Relaxed structures from a DFT study of the reaction O-SiMe3* + WF6 → O-WF5* + SiMe3F (inhibitor's displacement; following O-H* + SiMe3(NMe2) → O-SiMe3* + HNMe2; the grafted Si is bonded to one O of the surface) on α-cristobalite SiO2(101) with 4.9 single silanols per nm²

They can include metastable forms and reference structures, such as a clean host or a free molecule. Learned potentials proposed many of the starting structures, and made any amorphous part.

A slab (F5H15O64Si32W), relaxed in r2SCAN+rVV10 with the first 40 atoms held:
117
Lattice="12.8567 0 0 -2.0524 12.6918 0 0 0 27.5" pbc="T T F"
H 7.08 2.814 6
H 3.353 5.987 6
H -0.375 9.16 6
H 8.755 12.333 6
H 1.73 0.184 6.474
H 10.859 3.357 6.474
H 7.132 6.53 6.474
H 3.405 9.703 6.474
O 5.86 1.102 7.332
O 2.133 4.275 7.332
O 11.262 7.448 7.332
O 7.535 10.621 7.332
Si 6.589 2.542 7.355
Si 2.862 5.715 7.355
Si -0.866 8.888 7.355
Si 8.264 12.061 7.355
Si 2.254 0.294 7.843
O 9.266 0.518 7.774
Si 11.383 3.467 7.843
O 5.539 3.691 7.774
Si 7.656 6.64 7.843
O 1.812 6.864 7.774
Si 3.929 9.813 7.843
O 10.942 10.037 7.774
O 0 2.816 7.898
O 9.129 5.989 7.898
O 5.402 9.162 7.898
O 1.675 12.335 7.898
Si 5.232 0.017 8.345
O 2.383 1.84 8.29
Si 1.505 3.19 8.345
O 11.512 5.013 8.29
Si 10.634 6.363 8.345
O 7.785 8.186 8.29
Si 6.907 9.536 8.345
O 4.058 11.358 8.29
O 7.806 2.577 8.414
O 4.078 5.75 8.414
O 0.351 8.923 8.414
O 9.48 12.096 8.414
Si 10.774 11.238 8.847
Si 9.105 1.718 8.852
O 10.408 2.673 8.864
Si 5.381 4.894 8.852
O 6.68 5.85 8.862
Si 1.651 8.064 8.851
O 2.949 9.025 8.865
O -0.772 12.185 8.868
O 5.24 0.629 9.843
O 1.53 3.81 9.833
O 10.671 7.012 9.82
O 6.936 10.191 9.816
O 8.907 1.141 10.344
O 10.525 10.663 10.335
O 5.212 4.324 10.353
O 1.468 7.485 10.35
O 9.275 5.302 11.225
O 5.488 8.516 11.208
Si 4.632 0.43 11.322
O 0.135 2.128 11.294
Si 0.898 3.556 11.293
Si 10.024 6.736 11.267
Si 6.276 9.931 11.26
O 1.754 11.717 11.343
O -0.134 4.754 11.629
O 8.981 7.915 11.62
O 5.258 11.126 11.62
O 3.639 1.646 11.68
Si 9.431 1.325 11.867
Si 5.728 4.55 11.873
Si 1.964 7.664 11.88
Si 11.041 10.82 11.855
O 10.903 0.69 12.039
O -0.339 10.161 11.968
O 7.194 3.922 12.103
O 3.445 7.078 12.106
O 5.85 6.119 12.238
O 9.568 2.887 12.256
O 2.061 9.24 12.267
Si 1.173 10.571 12.301
O -1.64 12.366 12.289
O 5.806 0.414 12.427
Si 12.435 1.061 12.386
O 2.071 3.613 12.402
Si 8.745 4.27 12.365
O 11.193 6.768 12.385
Si 4.988 7.477 12.353
O 7.446 9.927 12.375
O 8.394 0.556 12.834
Si 3.411 2.803 12.803
O 4.683 3.799 12.844
Si -0.356 5.893 12.76
O 0.928 6.877 12.837
Si 8.746 9.047 12.756
O 10.035 10.026 12.836
Si 5.079 12.239 12.791
O 8.96 4.954 13.826
O 5.179 8.178 13.81
O 1.228 11.156 13.849
O -0.26 1.715 13.863
H 9.855 4.896 14.189
O -0.719 5.207 14.189
H 6.072 8.151 14.181
O 8.373 8.353 14.177
O 4.864 11.54 14.23
O 3.109 2.187 14.264
H 4.896 10.579 14.288
H 0.399 1.322 14.446
H -0.25 4.404 14.437
H 8.78 7.506 14.388
H 3.806 1.758 14.767
F -0.469 12.489 15.392
F -0.248 9.892 15.592
W 0.942 11.3 15.654
F 4.134 0.069 15.812
F 2.343 10.17 16.034
F 0.601 11.401 17.47

A slab (F5H15O64Si32W), relaxed in r2SCAN+rVV10 with the first 40 atoms held:
117
Lattice="12.8567 0 0 -2.0524 12.6918 0 0 0 27.5" pbc="T T F"
H 7.08 2.814 6
H 3.353 5.987 6
H -0.375 9.16 6
H 8.755 12.333 6
H 1.73 0.184 6.474
H 10.859 3.357 6.474
H 7.132 6.53 6.474
H 3.405 9.703 6.474
O 5.86 1.102 7.332
O 2.133 4.275 7.332
O 11.262 7.448 7.332
O 7.535 10.621 7.332
Si 6.589 2.542 7.355
Si 2.862 5.715 7.355
Si -0.866 8.888 7.355
Si 8.264 12.061 7.355
Si 2.254 0.294 7.843
O 9.266 0.518 7.774
Si 11.383 3.467 7.843
O 5.539 3.691 7.774
Si 7.656 6.64 7.843
O 1.812 6.864 7.774
Si 3.929 9.813 7.843
O 10.942 10.037 7.774
O 0 2.816 7.898
O 9.129 5.989 7.898
O 5.402 9.162 7.898
O 1.675 12.335 7.898
Si 5.232 0.017 8.345
O 2.383 1.84 8.29
Si 1.505 3.19 8.345
O 11.512 5.013 8.29
Si 10.634 6.363 8.345
O 7.785 8.186 8.29
Si 6.907 9.536 8.345
O 4.058 11.358 8.29
O 7.806 2.577 8.414
O 4.078 5.75 8.414
O 0.351 8.923 8.414
O 9.48 12.096 8.414
Si 1.648 8.063 8.848
Si 10.776 11.239 8.844
Si 9.107 1.718 8.853
O 10.408 2.674 8.863
Si 5.379 4.894 8.853
O 6.68 5.849 8.863
O 2.949 9.023 8.867
O -0.77 12.186 8.867
O 5.246 0.627 9.845
O 1.541 3.828 9.824
O 10.651 7.012 9.822
O 6.944 10.172 9.824
O 8.93 1.133 10.347
O 1.442 7.478 10.34
O 10.543 10.664 10.332
O 5.196 4.325 10.352
Si 4.656 0.415 11.328
O 0.163 2.124 11.259
Si 0.91 3.56 11.28
O 9.284 5.326 11.278
Si 10.034 6.759 11.292
O 5.499 8.519 11.262
Si 6.316 9.916 11.283
O 1.815 11.683 11.36
O -0.13 4.741 11.632
O 5.298 11.125 11.626
O 3.642 1.607 11.702
O 9.007 7.945 11.663
Si 11.086 10.833 11.841
Si 9.47 1.339 11.862
Si 5.734 4.528 11.869
Si 1.98 7.62 11.857
O -0.298 10.157 11.941
O 7.199 3.883 12.048
O 3.46 7.013 12.011
O 10.941 0.702 12.052
O 9.593 2.9 12.238
O 5.857 6.089 12.263
O 2.101 9.194 12.265
Si 1.216 10.528 12.293
O -1.579 12.383 12.255
O 5.843 0.415 12.425
Si 12.481 1.067 12.367
O 2.088 3.607 12.384
Si 8.734 4.263 12.375
O 11.235 6.786 12.374
Si 4.983 7.439 12.359
O 7.482 9.921 12.395
O 8.437 0.568 12.842
Si 3.415 2.787 12.8
O 4.702 3.759 12.845
Si -0.343 5.884 12.764
O 0.962 6.844 12.838
Si 8.807 9.083 12.809
O 10.086 10.075 12.842
Si 5.126 12.251 12.769
O -0.204 1.72 13.846
O 8.836 4.877 13.868
O 5.191 8.024 13.857
O 1.266 11.084 13.856
H 4.929 8.927 14.066
H 9.712 5.062 14.225
O -0.703 5.201 14.191
O 4.934 11.425 14.156
H 0.591 1.486 14.34
O 3.077 2.186 14.264
O 8.669 8.464 14.289
H -0.317 4.343 14.392
H 7.888 7.939 14.484
H 3.765 1.745 14.771
H 4.893 11.893 14.992
F -0.237 12.483 15.525
F 4.405 0.066 15.619
W 1.178 11.295 15.67
F 0.024 9.877 15.835
F 2.639 10.198 15.932
F 1.09 11.51 17.508
